Relaxed structures from a DFT study of interstitial H near the interface of SiO2 on Si(110)

They can include metastable forms and reference structures, such as a clean host or a free molecule. Learned potentials proposed many of the starting structures, and made any amorphous part.

A periodic cell (H13O146Si304, net moment 1 μB), relaxed in HSE06:
463
Lattice="10.8886 11.5491 0 -10.8886 11.5491 0 -0.1241 0.8352 31.0585" pbc="T T T"
Si 1.529 15.646 0.544
Si 1.527 4.093 0.551
Si 1.511 11.865 0.641
Si 2.868 6.045 0.695
Si -2.928 6.087 0.653
Si 1.444 7.9 0.694
Si -8.157 9.867 0.74
Si 2.73 9.868 0.736
Si -9.372 11.865 0.653
Si -2.958 13.715 0.654
Si 7.931 13.716 0.653
Si -2.931 17.636 0.655
Si 2.869 17.6 0.689
Si 1.441 19.451 0.692
Si -2.827 9.933 0.821
Si 8.054 9.928 0.826
Si -7.973 13.752 0.796
Si 2.913 13.751 0.79
Si -4.202 8.038 0.874
Si 6.678 8.035 0.875
Si -4.263 11.769 0.857
Si 6.626 11.769 0.857
Si -4.212 15.687 0.872
Si 6.677 15.688 0.871
Si 0.03 4.119 2.446
Si 0.031 15.67 2.441
Si 0.012 0.298 2.514
Si -1.381 2.203 2.454
Si -1.367 6.043 2.462
Si 0.014 11.849 2.51
Si -1.38 13.752 2.453
Si -1.368 17.592 2.462
Si -0.004 7.96 2.565
Si -1.344 9.91 2.627
Si -0.006 19.509 2.564
Si -1.347 21.458 2.63
Si 4.071 6.039 2.714
Si -6.889 9.883 2.721
Si 3.997 9.885 2.719
Si 4.073 17.591 2.709
Si -5.504 7.993 2.791
Si 5.379 7.993 2.793
Si -5.541 11.801 2.786
Si 5.346 11.802 2.785
Si -6.826 13.76 2.812
Si 4.059 13.759 2.807
Si -5.482 15.673 2.804
Si 5.404 15.673 2.801
Si 1.288 4.128 4.482
Si -2.697 6.044 4.466
Si 1.3 7.965 4.541
Si -9.593 11.831 4.519
Si 1.296 11.832 4.517
Si -2.7 13.747 4.462
Si 8.187 13.747 4.462
Si 1.288 15.678 4.479
Si -2.697 17.594 4.467
Si 1.299 19.514 4.541
Si 2.653 6.044 4.567
Si -4.055 7.971 4.609
Si 6.832 7.971 4.608
Si -8.252 9.897 4.597
Si -2.703 9.9 4.562
Si 2.635 9.898 4.597
Si 8.183 9.9 4.564
Si -4.064 11.821 4.588
Si 6.823 11.821 4.588
Si -8.253 13.757 4.629
Si 2.635 13.758 4.627
Si -4.046 15.673 4.613
Si 6.841 15.673 4.611
Si 2.655 17.594 4.564
Si -1.387 2.196 6.425
Si -0.038 4.126 6.43
Si -1.389 6.05 6.432
Si -1.386 13.746 6.425
Si -0.038 15.676 6.428
Si -1.389 17.6 6.433
Si -0.033 0.275 6.462
Si 4.06 6.043 6.464
Si -5.462 7.97 6.496
Si -0.032 7.968 6.477
Si 5.426 7.97 6.496
Si -6.829 9.899 6.479
Si -1.379 9.897 6.494
Si 4.059 9.899 6.478
Si -5.462 11.826 6.484
Si -0.033 11.824 6.46
Si 5.425 11.826 6.484
Si -6.828 13.753 6.497
Si 4.06 13.753 6.496
Si -5.455 15.673 6.496
Si 5.433 15.673 6.495
Si 4.06 17.593 6.462
Si -0.032 19.518 6.477
Si -1.38 21.446 6.495
Si 1.34 4.124 8.353
Si 2.706 6.046 8.386
Si -2.756 6.051 8.358
Si -4.116 7.973 8.422
Si 1.349 7.971 8.389
Si 6.772 7.973 8.422
Si -8.18 9.897 8.407
Si -2.756 9.896 8.4
Si 2.708 9.897 8.407
Si 8.132 9.896 8.401
Si -9.542 11.823 8.378
Si -4.113 11.823 8.404
Si 1.347 11.823 8.377
Si 6.775 11.823 8.404
Si -8.186 13.75 8.408
Si -2.752 13.747 8.353
Si 8.136 13.747 8.353
Si 2.703 13.75 8.406
Si -4.11 15.673 8.412
Si 1.34 15.674 8.352
Si 6.779 15.673 8.412
Si -2.756 17.6 8.359
Si 2.706 17.595 8.385
Si 1.349 19.52 8.389
Si -1.383 2.196 10.27
Si -0.028 4.127 10.273
Si 4.061 6.049 10.312
Si -1.384 6.054 10.272
Si -5.468 7.974 10.348
Si -0.015 7.973 10.312
Si 5.42 7.974 10.349
Si -6.829 9.896 10.339
Si -1.378 9.894 10.305
Si 4.059 9.896 10.339
Si -10.911 11.819 10.297
Si -5.472 11.821 10.323
Si -0.022 11.819 10.296
Si 5.417 11.821 10.323
Si -6.832 13.747 10.326
Si -1.382 13.745 10.27
Si 4.057 13.747 10.326
Si -5.471 15.672 10.327
Si -0.027 15.676 10.272
Si 5.417 15.672 10.327
Si -1.384 17.603 10.273
Si 4.061 17.599 10.311
Si -0.015 19.522 10.312
Si -1.378 21.443 10.307
Si 1.331 4.131 12.199
Si -2.742 6.054 12.196
Si 2.698 6.052 12.223
Si 1.337 7.975 12.249
Si -2.729 9.895 12.229
Si 8.159 9.894 12.231
Si -9.558 11.812 12.229
Si -4.098 11.81 12.227
Si 1.332 11.812 12.228
Si 6.791 11.809 12.228
Si -8.211 13.745 12.227
Si -2.747 13.743 12.19
Si 2.678 13.745 12.226
Si 8.142 13.743 12.191
Si -4.099 15.674 12.232
Si 1.331 15.68 12.198
Si 6.79 15.675 12.232
Si -2.742 17.603 12.197
Si 2.698 17.601 12.223
Si 1.337 19.524 12.25
Si -4.1 7.983 12.269
Si 6.788 7.982 12.27
Si -8.19 9.897 12.265
Si 2.699 9.897 12.265
Si -1.365 2.19 14.086
Si -0.026 4.123 14.117
Si -1.386 6.059 14.11
Si 4.084 6.068 14.124
Si -5.469 11.819 14.138
Si 5.42 11.819 14.139
Si -6.818 13.73 14.114
Si -1.364 13.739 14.086
Si 4.072 13.73 14.113
Si -5.479 15.661 14.139
Si -0.026 15.673 14.117
Si 5.41 15.661 14.139
Si -1.387 17.608 14.111
Si 4.084 17.617 14.124
Si -5.47 7.993 14.199
Si -0.019 7.974 14.181
Si 5.418 7.992 14.201
Si -6.849 9.901 14.213
Si -1.388 9.888 14.162
Si 4.04 9.9 14.213
Si -0.022 11.813 14.153
Si -0.019 19.523 14.183
Si -1.389 21.436 14.165
Si -0.023 23.362 14.155
Si 1.463 4.104 15.942
Si 1.464 15.654 15.941
Si -2.816 6.051 15.97
Si 2.716 6.065 16.019
Si -2.812 9.902 16.04
Si 8.075 9.901 16.044
Si -4.102 11.851 16.043
Si 6.787 11.851 16.045
Si -2.677 13.747 16.012
Si 8.212 13.747 16.014
Si -4.099 15.639 16.035
Si 6.79 15.64 16.036
Si -2.817 17.6 15.972
Si 2.718 17.615 16.021
Si 1.299 7.964 16.146
Si -9.561 11.845 16.09
Si 1.33 11.847 16.087
Si -8.116 13.711 16.052
Si 2.774 13.713 16.051
Si 1.299 19.514 16.148
Si -4.185 7.984 16.182
Si 6.702 7.984 16.186
Si -8.22 9.895 16.162
Si 2.668 9.896 16.16
Si 0.177 4.192 17.841
Si -1.386 5.935 17.787
Si 0.177 15.742 17.84
Si -1.387 17.483 17.789
Si -1.249 2.329 17.91
Si -1.471 9.966 17.941
Si -1.249 13.879 17.908
Si -1.476 21.513 17.947
Si 4.035 5.972 17.954
Si -0.215 7.961 17.99
Si -5.43 11.791 17.985
Si -0.045 11.823 18.017
Si 5.458 11.79 17.986
Si -6.761 13.726 17.99
Si 4.128 13.727 17.99
Si -5.424 15.651 17.987
Si 5.464 15.651 17.989
Si 4.036 17.523 17.956
Si -0.217 19.51 17.992
Si -0.047 23.369 18.022
Si -5.608 7.934 18.149
Si -6.901 9.973 18.148
Si 3.984 9.974 18.147
Si 5.275 7.934 18.152
O -2.297 5.506 19.099
O -2.285 14.307 19.119
O 8.602 14.307 19.12
O -2.296 17.054 19.103
H -7.662 13.737 19.179
H 3.225 13.737 19.178
O 0.995 4.337 19.279
O 3.108 5.906 19.308
O -2.344 10.109 19.336
O 8.536 10.1 19.342
O -4.464 11.697 19.314
O 6.42 11.692 19.317
O 0.998 15.885 19.276
O 3.108 17.459 19.309
O -10.03 11.61 19.38
O 0.858 11.615 19.378
O -4.51 15.669 19.365
O 6.379 15.67 19.367
O -7.761 10.296 19.529
O 3.125 10.301 19.528
O -4.798 7.67 19.578
O 6.071 7.666 19.587
Si -2.927 4.134 19.689
Si -2.927 15.682 19.69
Si 1.904 5.321 20.197
Si -3.454 10.849 20.24
Si 7.425 10.84 20.246
Si 1.904 16.869 20.196
Si 0.286 7.921 20.272
Si -9.127 10.664 20.337
Si 1.76 10.669 20.336
Si 0.284 19.468 20.274
O 1.059 9.271 20.723
O 1.061 20.815 20.725
O 1.05 6.569 20.758
O 1.047 18.115 20.76
H -1.032 7.936 20.931
H -1.033 19.484 20.934
Si -4.76 8.177 21.106
Si 6.098 8.177 21.115
O -4.213 9.696 21.08
O 6.66 9.692 21.087
O -2.593 4.13 21.243
O -2.598 15.674 21.245
O -2.811 11.892 21.291
O 8.069 11.883 21.297
O 2.48 4.505 21.453
O 2.481 16.053 21.451
O -8.956 11.458 21.722
O 1.929 11.465 21.721
O -6.233 8.202 21.787
O 4.617 8.217 21.781
O -3.876 7.206 22.073
O -3.922 18.748 22.09
O -5.959 15.5 22.346
O 4.932 15.511 22.346
O -7.831 13.644 22.361
O 3.066 13.645 22.361
Si -7.555 15.225 22.515
Si 3.338 15.228 22.514
Si -2.166 4.593 22.707
Si -2.176 16.141 22.709
O -1.694 6.147 22.793
Si -3.196 12.369 22.787
Si 7.684 12.373 22.788
O -4.293 13.544 22.794
O 6.59 13.551 22.786
O -1.72 17.701 22.791
Si -8.835 12.517 22.933
Si 2.058 12.522 22.933
O -0.935 3.708 23.23
O -0.946 15.257 23.237
Si -2.77 7.264 23.273
Si -2.802 18.808 23.279
O 0.68 1.67 23.421
Si -6.406 8.324 23.392
Si 4.43 8.335 23.385
O -2.441 8.853 23.442
O 0.687 13.231 23.421
Si -4.823 14.949 23.372
Si 6.07 14.958 23.369
O -2.489 20.4 23.444
O -3.534 4.374 23.565
O -3.869 11.139 23.554
O 7.01 11.153 23.57
O -1.871 12.814 23.565
O 9.009 12.827 23.561
O -3.543 15.921 23.568
O -7.613 9.306 23.753
O 3.193 9.283 23.753
Si -0.698 2.286 23.964
O 2.926 4.045 24.047
O 4.095 6.868 23.999
O -5.021 8.878 24.033
O 5.805 8.915 24.022
Si -0.696 13.833 23.966
O 2.927 15.594 24.046
O 4.109 18.415 24.003
Si -3.631 9.696 24.19
Si 7.213 9.699 24.191
O -8.23 11.772 24.239
O 2.665 11.771 24.235
H 0.466 20.647 24.545
H 0.37 9.198 24.634
O 0.783 10.06 24.628
O 0.832 21.53 24.565
Si -8.475 10.251 24.739
O -3.04 6.842 24.835
Si 2.38 10.262 24.752
O -5.557 14.817 24.817
O 5.336 14.827 24.816
O -3.054 18.386 24.843
Si -7.002 15.344 25.335
Si 3.888 15.344 25.334
Si 3.602 6.698 25.535
Si 3.601 18.245 25.535
O -0.778 2.545 25.569
O -0.781 14.083 25.572
O 2 18.514 25.643
O 2.002 6.956 25.655
O -3.263 9.926 25.743
O 7.566 9.897 25.751
H -0.945 22.804 25.817
O -0.596 7.152 25.941
O -0.599 18.696 25.937
O -1.822 4.884 26.14
O 3.998 5.229 26.083
Si -2.077 6.477 26.087
O -1.824 16.428 26.137
O 3.989 16.777 26.086
Si -2.08 18.022 26.088
O -8.002 10.021 26.275
O 2.878 10.019 26.279
H 6.686 12.247 26.268
H -4.19 12.255 26.266
O -7.637 14.232 26.303
O 3.258 14.228 26.3
O -6.521 7.834 26.372
O 4.37 7.841 26.366
Si 0.81 7.035 26.739
Si 0.809 18.585 26.733
Si -1.422 3.443 26.751
Si -4.093 10.885 26.767
Si 6.775 10.88 26.781
Si -1.423 14.988 26.751
O -5.554 10.262 26.943
O 5.31 10.276 26.992
Si -6.798 9.273 27.057
Si 4.077 9.27 27.067
O -2.763 7.037 27.435
O -2.747 14.352 27.441
O 8.141 14.353 27.438
O -2.76 18.582 27.439
O -9.504 12.849 27.612
O 1.39 12.845 27.605
O 0.891 5.765 27.703
O 1.016 8.305 27.698
Si -8.23 13.829 27.737
Si 2.662 13.825 27.733
O 0.899 17.311 27.69
O 1.016 19.853 27.696
O -0.395 3.59 27.995
O -0.393 15.14 27.992
O -3.385 10.87 28.218
O 7.505 10.872 28.219
O -1.004 12.02 28.379
O 9.88 12.033 28.414
O 2.189 3.629 28.501
O -1.189 9.423 28.533
O 2.19 15.175 28.497
O -1.187 20.978 28.527
Si 0.808 4.458 28.619
O -7.008 8.906 28.622
O 3.859 8.882 28.627
O -7.126 13.046 28.626
O 3.764 13.044 28.625
Si 0.812 16.008 28.612
O -3.507 4.957 28.731
O -3.505 16.504 28.735
Si -3.475 6.553 28.796
Si -10.328 12.117 28.789
Si 0.56 12.113 28.777
Si -3.426 14.91 28.802
Si 7.462 14.911 28.8
Si -3.476 18.101 28.798
O -4.983 7.137 28.878
Si 0.372 9.177 28.876
O 1.129 10.606 28.946
Si -1.948 10.804 28.899
Si 8.939 10.804 28.906
O -4.947 14.396 28.89
O 5.942 14.396 28.888
O -4.986 18.682 28.877
Si 0.373 20.728 28.872
O 1.13 22.158 28.945
Si -6.128 7.997 29.638
Si 4.755 7.986 29.64
Si -6.079 13.612 29.715
Si 4.811 13.611 29.713
O -2.603 6.986 30.104
O -2.579 14.475 30.125
O 8.308 14.478 30.123
O -2.606 18.538 30.106
O 0.573 4.847 30.171
O -10.184 12.87 30.214
O 0.691 12.867 30.204
O 0.578 16.402 30.162
O 0.495 8.504 30.336
O 0.495 20.056 30.333
O 3.756 6.996 30.445
O 3.752 18.561 30.436
O -2.064 10.888 30.501
O 8.819 10.868 30.508
O -5.364 12.448 30.575
O 5.526 12.449 30.575
O -5.373 8.988 30.661
O 5.509 8.983 30.659
H -7.339 10.707 30.657
H 3.549 10.706 30.654
O -6.89 14.579 30.723
O 4 14.58 30.721
H -5.3 16.574 30.804
H 5.59 16.577 30.801

A periodic cell (H13O146Si304, charge -1), relaxed in HSE06:
463
Lattice="10.8886 11.5491 0 -10.8886 11.5491 0 -0.1241 0.8352 31.0585" pbc="T T T"
Si 1.528 15.646 0.549
Si 1.491 4.072 0.581
Si 1.515 11.861 0.646
Si -2.949 13.774 0.644
Si 2.811 6.025 0.722
Si -2.931 6.086 0.66
Si 1.426 7.903 0.7
Si -8.15 9.866 0.746
Si 2.733 9.86 0.733
Si -9.365 11.862 0.662
Si 7.923 13.701 0.655
Si -2.861 17.562 0.686
Si 2.867 17.599 0.686
Si 1.441 19.453 0.681
Si 6.702 7.96 0.769
Si -2.835 9.949 0.817
Si 8.042 9.891 0.754
Si 6.627 11.744 0.843
Si -4.233 11.814 0.83
Si -7.982 13.754 0.825
Si 2.912 13.752 0.795
Si -4.199 8.044 0.876
Si -4.237 15.699 0.934
Si 6.677 15.682 0.874
Si -0.007 0.278 2.505
Si -1.398 2.186 2.463
Si 0.001 4.104 2.463
Si -1.375 6.042 2.471
Si 0.011 11.855 2.51
Si -1.377 13.764 2.451
Si 0.038 15.674 2.458
Si -1.365 17.589 2.52
Si -0.022 7.968 2.568
Si -1.355 9.919 2.63
Si -0.005 19.506 2.562
Si -1.375 21.436 2.595
Si 4.074 6.05 2.711
Si 5.438 7.975 2.743
Si -6.878 9.889 2.722
Si 4.023 9.855 2.703
Si 4.072 17.59 2.708
Si -5.504 7.992 2.793
Si -5.526 11.808 2.764
Si 5.351 11.787 2.777
Si 4.067 13.749 2.808
Si -6.833 13.751 2.836
Si -5.511 15.669 2.842
Si 5.402 15.67 2.802
Si 1.287 4.126 4.482
Si -2.703 6.043 4.473
Si 1.294 7.965 4.539
Si -9.609 11.818 4.515
Si 1.305 11.822 4.51
Si 8.176 13.736 4.468
Si -2.699 13.751 4.46
Si 1.299 15.673 4.485
Si -2.695 17.59 4.503
Si 1.304 19.518 4.535
Si 2.652 6.049 4.561
Si -4.057 7.972 4.612
Si 6.828 7.963 4.606
Si -8.247 9.899 4.597
Si -2.709 9.905 4.565
Si 2.649 9.886 4.58
Si 8.182 9.888 4.552
Si -4.066 11.826 4.583
Si 6.819 11.807 4.587
Si -8.271 13.743 4.638
Si 2.642 13.75 4.628
Si -4.051 15.672 4.63
Si 6.838 15.669 4.613
Si 2.656 17.595 4.565
Si -1.388 2.193 6.424
Si -0.039 4.124 6.429
Si -1.389 6.049 6.434
Si -1.383 13.743 6.421
Si -0.032 15.672 6.431
Si -0.039 0.267 6.462
Si 4.054 6.041 6.462
Si -5.463 7.971 6.498
Si -0.034 7.969 6.477
Si 5.423 7.965 6.492
Si -6.829 9.901 6.481
Si -1.38 9.898 6.494
Si 4.056 9.892 6.476
Si -5.464 11.828 6.48
Si -0.027 11.82 6.455
Si 5.424 11.817 6.483
Si -6.837 13.749 6.502
Si 4.063 13.746 6.498
Si -5.461 15.669 6.506
Si 5.431 15.67 6.496
Si -1.384 17.596 6.454
Si 4.061 17.593 6.463
Si -0.029 19.516 6.475
Si -1.384 21.439 6.487
Si 1.337 4.122 8.354
Si -2.757 6.05 8.359
Si 2.704 6.044 8.386
Si -4.116 7.973 8.422
Si 1.346 7.969 8.389
Si 6.769 7.968 8.42
Si -8.18 9.897 8.409
Si -2.756 9.897 8.399
Si 2.707 9.894 8.405
Si 8.131 9.89 8.396
Si -9.545 11.82 8.378
Si -4.113 11.824 8.401
Si 1.347 11.82 8.377
Si 6.775 11.818 8.402
Si -8.19 13.747 8.412
Si -2.75 13.746 8.351
Si 2.705 13.746 8.408
Si 8.135 13.744 8.353
Si -4.111 15.669 8.419
Si 1.343 15.67 8.355
Si 6.779 15.671 8.411
Si -2.756 17.597 8.371
Si 2.707 17.594 8.385
Si 1.35 19.52 8.388
Si -1.384 2.194 10.27
Si -0.029 4.125 10.273
Si 4.06 6.047 10.311
Si -1.386 6.053 10.273
Si -5.468 7.974 10.349
Si -0.017 7.972 10.312
Si 5.42 7.972 10.348
Si -6.829 9.896 10.34
Si -1.379 9.894 10.305
Si 4.059 9.894 10.338
Si -10.913 11.817 10.297
Si -5.471 11.821 10.321
Si -0.022 11.819 10.296
Si 5.417 11.818 10.321
Si -6.833 13.746 10.33
Si -1.382 13.744 10.269
Si 4.058 13.745 10.326
Si -5.471 15.67 10.333
Si -0.026 15.675 10.274
Si 5.418 15.671 10.327
Si -1.384 17.602 10.281
Si 4.062 17.598 10.311
Si -0.015 19.52 10.311
Si -1.38 21.44 10.303
Si 1.33 4.13 12.198
Si -2.742 6.054 12.197
Si 2.697 6.051 12.222
Si 1.337 7.975 12.249
Si -2.729 9.895 12.229
Si 8.16 9.893 12.227
Si -9.559 11.811 12.228
Si -4.098 11.81 12.226
Si 1.332 11.812 12.228
Si 6.791 11.808 12.226
Si -8.212 13.744 12.23
Si -2.746 13.743 12.189
Si 2.679 13.744 12.227
Si 8.141 13.742 12.19
Si -4.099 15.674 12.237
Si 1.332 15.68 12.199
Si 6.79 15.674 12.232
Si -2.742 17.602 12.202
Si 2.698 17.601 12.222
Si 1.337 19.524 12.249
Si -4.1 7.983 12.271
Si 6.787 7.982 12.27
Si -8.189 9.897 12.265
Si 2.699 9.897 12.265
Si -1.365 2.19 14.086
Si -0.026 4.123 14.116
Si -1.386 6.06 14.11
Si 4.084 6.068 14.123
Si -5.468 11.82 14.137
Si 5.419 11.819 14.136
Si -6.817 13.73 14.116
Si -1.364 13.74 14.083
Si 4.071 13.73 14.114
Si -5.478 15.661 14.144
Si -0.026 15.673 14.118
Si 5.41 15.661 14.139
Si -1.387 17.609 14.115
Si 4.084 17.618 14.124
Si -5.47 7.993 14.202
Si -0.017 7.974 14.182
Si 5.418 7.993 14.201
Si -6.849 9.901 14.214
Si -1.387 9.888 14.162
Si 4.039 9.901 14.215
Si -0.021 11.813 14.155
Si -0.018 19.523 14.181
Si -1.388 21.436 14.161
Si -0.022 23.362 14.154
Si 1.465 4.105 15.94
Si 1.464 15.654 15.942
Si -2.817 6.054 15.969
Si 2.719 6.066 16.018
Si -2.811 9.902 16.039
Si 8.075 9.902 16.039
Si -4.1 11.852 16.042
Si 6.785 11.851 16.041
Si -2.676 13.748 16.009
Si 8.21 13.747 16.012
Si -4.098 15.641 16.041
Si 6.79 15.642 16.036
Si -2.818 17.603 15.974
Si 2.718 17.616 16.02
Si 1.302 7.965 16.147
Si -9.559 11.847 16.088
Si 1.329 11.847 16.091
Si -8.113 13.713 16.055
Si 2.774 13.713 16.052
Si 1.3 19.514 16.146
Si -4.186 7.986 16.187
Si 6.7 7.986 16.187
Si -8.22 9.896 16.162
Si 2.67 9.898 16.166
Si 0.174 4.195 17.834
Si -1.386 5.939 17.784
Si 0.177 15.743 17.84
Si -1.386 17.485 17.788
Si -1.251 2.332 17.907
Si -1.469 9.964 17.939
Si -1.249 13.879 17.904
Si -1.472 21.514 17.939
Si 4.037 5.976 17.954
Si -0.211 7.962 17.991
Si -5.427 11.792 17.983
Si -0.045 11.823 18.022
Si 5.46 11.794 17.984
Si -6.757 13.729 17.993
Si 4.129 13.73 17.99
Si -5.42 15.655 17.997
Si 5.466 15.655 17.989
Si 4.036 17.524 17.956
Si -0.214 19.511 17.989
Si -0.047 23.372 18.017
Si -6.902 9.977 18.148
Si -5.611 7.936 18.157
Si 5.274 7.94 18.156
Si 3.983 9.982 18.157
O -2.296 5.512 19.096
O -2.295 14.306 19.105
O 8.606 14.313 19.119
O -2.296 17.056 19.1
H -7.659 13.735 19.181
H 3.228 13.74 19.179
O 0.991 4.34 19.271
O 3.1 5.915 19.3
O -2.349 10.096 19.331
O 8.54 10.102 19.332
O -4.461 11.694 19.31
O 6.434 11.707 19.306
O 0.997 15.886 19.277
O 3.106 17.458 19.307
O -10.03 11.615 19.374
O 0.854 11.617 19.384
O -4.507 15.675 19.375
O 6.382 15.674 19.366
O -7.76 10.307 19.528
O 3.125 10.316 19.538
O -4.813 7.666 19.59
O 6.072 7.67 19.586
Si -2.924 4.14 19.689
Si -2.921 15.683 19.692
Si 1.901 5.322 20.191
Si -3.453 10.843 20.238
Si 7.434 10.849 20.237
Si 1.903 16.871 20.197
Si 0.287 7.924 20.275
Si -9.128 10.671 20.335
Si 1.758 10.677 20.348
Si 0.284 19.473 20.272
O 1.063 9.271 20.723
O 1.063 20.82 20.716
O 1.046 6.568 20.758
O 1.047 18.119 20.754
H -1.032 7.941 20.932
H -1.034 19.493 20.927
Si -4.776 8.181 21.118
Si 6.109 8.186 21.115
O -4.218 9.696 21.079
O 6.659 9.705 21.069
O -2.587 4.139 21.241
O -2.561 15.663 21.238
O -2.8 11.884 21.28
O 8.089 11.891 21.281
O 2.481 4.498 21.437
O 2.48 16.059 21.453
O -8.963 11.466 21.718
O 1.913 11.47 21.735
O -6.253 8.223 21.79
O 4.631 8.226 21.786
O -3.901 7.209 22.09
O -3.898 18.763 22.076
O -5.953 15.503 22.315
O 4.929 15.501 22.335
O -7.824 13.642 22.354
O 3.05 13.65 22.363
Si -7.546 15.226 22.501
Si 3.334 15.23 22.517
Si -2.172 4.599 22.711
Si -2.157 16.15 22.706
O -1.708 6.157 22.796
Si -3.189 12.377 22.772
Si 7.696 12.371 22.776
O -4.277 13.559 22.756
O 6.612 13.56 22.766
O -1.7 17.709 22.755
Si -8.831 12.522 22.932
Si 2.05 12.526 22.952
O -0.949 3.706 23.238
Si -2.787 7.268 23.286
Si -4.812 14.959 23.343
O -0.94 15.259 23.25
Si -2.774 18.819 23.266
O 0.686 1.684 23.417
Si -6.434 8.341 23.397
Si 4.447 8.34 23.393
O -2.469 8.86 23.448
Si 6.07 14.953 23.358
O -2.471 20.418 23.425
O -3.877 11.157 23.541
O 7.002 11.15 23.531
O -1.864 12.813 23.548
O 0.686 13.233 23.458
O -3.54 15.938 23.539
O -3.546 4.384 23.559
O 9.02 12.81 23.561
O -7.669 9.29 23.757
O 3.218 9.299 23.758
Si -0.697 2.281 23.967
O 2.938 4.055 24.027
O 4.089 6.872 23.988
O -5.055 8.919 24.032
O 5.828 8.912 24.024
Si -0.705 13.836 23.991
O 2.937 15.606 24.047
O 4.126 18.421 24.004
Si -3.654 9.717 24.19
Si 7.23 9.709 24.182
O -8.225 11.768 24.23
O 2.682 11.779 24.244
O 0.796 21.596 24.621
H 0.406 9.202 24.71
O 0.818 10.063 24.662
O -3.041 6.843 24.847
Si -8.499 10.258 24.755
Si 2.417 10.27 24.776
O -5.548 14.814 24.784
O 5.338 14.807 24.803
O -3.022 18.39 24.815
H 0.364 20.753 24.757
Si 3.9 15.344 25.333
Si -6.984 15.35 25.313
Si 3.617 6.697 25.533
Si 3.629 18.246 25.541
O -0.781 2.53 25.572
O -0.828 14.067 25.591
O 2.014 6.946 25.673
O -3.281 9.95 25.74
O 7.594 9.953 25.73
O 2.034 18.499 25.657
O -0.588 7.147 25.934
O -0.555 18.713 25.889
O -1.815 4.877 26.137
O 4.017 5.228 26.065
Si -2.067 6.471 26.092
O -1.76 16.451 26.083
O 4.035 16.776 26.081
Si -2.053 18.045 26.085
H 6.557 12.236 26.208
O 4.396 7.841 26.34
O -7.995 10.017 26.278
O 2.938 10.033 26.292
H -4.192 12.28 26.285
O -7.627 14.242 26.273
O 3.26 14.235 26.296
O -6.491 7.842 26.369
Si 0.814 7.042 26.748
Si 0.823 18.588 26.725
Si -1.413 3.436 26.755
Si -4.099 10.907 26.779
Si 6.771 10.901 26.77
Si -1.444 15.023 26.759
O -5.558 10.281 26.956
Si 4.104 9.239 27.097
Si -6.789 9.275 27.061
O 5.365 10.211 27.078
O -2.747 7.03 27.444
O 8.148 14.354 27.444
O -2.697 18.649 27.395
O -2.78 14.453 27.47
O -9.439 12.861 27.614
O 1.391 12.855 27.606
O 0.864 5.794 27.74
O 1.008 8.332 27.68
Si 2.659 13.84 27.732
Si -8.187 13.865 27.727
O 0.9 17.329 27.703
O 1.046 19.865 27.679
O -0.376 3.588 27.987
O -0.378 15.14 27.977
O -3.384 10.872 28.223
O 7.564 11.024 28.163
O -1.006 12.035 28.385
O 9.946 12.063 28.385
O 2.208 3.665 28.477
O -1.188 9.436 28.531
O 2.195 15.192 28.489
O -1.135 21.035 28.473
Si 0.815 4.465 28.626
O 3.82 8.808 28.627
O -7.001 8.898 28.623
O -7.053 13.125 28.605
O 3.764 13.057 28.619
Si 0.807 16.018 28.611
O -3.498 4.954 28.738
O -3.431 16.711 28.657
Si -3.464 6.55 28.803
Si -10.272 12.127 28.781
Si 0.558 12.127 28.778
Si 7.469 14.907 28.807
Si -3.428 15.152 28.805
Si 0.406 20.751 28.849
O -4.972 7.136 28.884
Si 0.374 9.19 28.874
O 1.127 10.62 28.948
Si -1.946 10.817 28.903
Si 8.977 10.846 28.866
O 5.948 14.399 28.898
O -4.948 14.599 28.944
Si -3.414 18.42 28.879
O 1.188 22.169 28.938
O -5.122 18.451 28.951
H -3.402 19.921 29.186
Si 4.685 7.854 29.637
Si -6.121 7.994 29.641
Si 4.807 13.615 29.714
Si -6.039 13.723 29.711
O -2.596 6.983 30.113
O 8.316 14.477 30.13
O -2.585 14.629 30.125
O 0.567 4.817 30.184
O -10.142 12.879 30.21
O 0.698 12.874 30.209
O 0.593 16.392 30.168
O 0.493 8.511 30.331
O -2.381 18.209 30.253
O 0.509 20.081 30.314
O 3.595 6.927 30.417
O 3.761 18.557 30.441
O -2.057 10.888 30.506
O 8.848 10.914 30.471
O -5.317 12.532 30.538
H 3.534 10.694 30.638
O 5.508 12.444 30.573
O 5.365 8.855 30.72
O -5.371 8.988 30.664
H -7.323 10.725 30.67
O -6.914 14.604 30.747
O 3.997 14.584 30.723
H -5.299 16.603 30.847
H 5.587 16.576 30.807
